Relaxed structures from a DFT study of the aqueous cleavage of the In-N bond of In(OH)F(H2O)-NHIn(OH)2(H2O) (a cluster model of InN) by water; 3 further explicit waters, hydrolysis

They can include metastable forms and fragments. Learned potentials proposed many of the starting structures.

The reactants' complex (1 F, 16 H, 2 In, 1 N and 9 O atoms, singlet), relaxed in B3LYP-D4 in a continuum of water:
29
pbc="F F F"
O -1.334 1.001 -1.598
In -1.674 1.312 0.442
O -3.338 2.28 1.155
O -0.41 3.241 0.236
N -0.018 0.548 1.614
In 1.769 0.15 0.422
O 1.438 -1.97 0.28
O 3.759 -0.026 0.951
F 1.957 2.301 0.216
O -2.797 -0.67 0.549
O 1.379 -2.379 -2.33
O -1.098 -2.661 0.408
O 1.139 0.271 -1.696
H -1.913 0.3 -1.935
H -3.129 3.217 1.288
H 0.559 2.967 0.181
H -0.603 3.729 -0.58
H -0.306 -0.31 2.092
H 2.014 -2.467 0.879
H 0.21 1.222 2.35
H 4.135 0.859 1.075
H -2.155 -1.448 0.5
H -3.302 -0.784 1.37
H 1.494 -2.384 -1.336
H 2.248 -2.61 -2.693
H -1.248 -3.198 -0.385
H -0.125 -2.401 0.374
H 0.151 0.541 -1.725
H 1.197 -0.63 -2.105

The products' complex (1 F, 16 H, 2 In, 1 N and 9 O atoms, singlet), relaxed in B3LYP-D4 in a continuum of water:
29
pbc="F F F"
O -1.615 -0.056 1.644
In -0.114 1.371 1.295
O 0.72 2.533 2.792
O 1.476 -0.236 1.547
N -1.748 2.949 0.961
In -0.028 -2.19 -1.196
O -0.23 -0.251 -2.236
O -0.801 -3.624 -2.449
F 1.999 -2.088 -1.773
O 0.572 1.587 -0.696
O 2.952 0.22 -0.745
O 0.572 -2.548 0.768
O -2.025 -1.59 -0.349
H -1.329 -0.666 2.341
H 1.5 2.084 3.153
H 1.102 -1.151 1.306
H 2.168 -0.083 0.857
H -1.361 3.852 0.675
H 0.34 -0.214 -3.021
H -2.411 2.661 0.236
H -0.083 -4.014 -2.971
H 0.387 2.468 -1.054
H 0.074 0.537 -1.628
H 2.667 -0.623 -1.171
H 2.182 0.825 -0.868
H -0.2 -2.793 1.3
H -2.288 3.11 1.816
H -1.887 -0.945 0.451
H -2.592 -1.126 -0.986
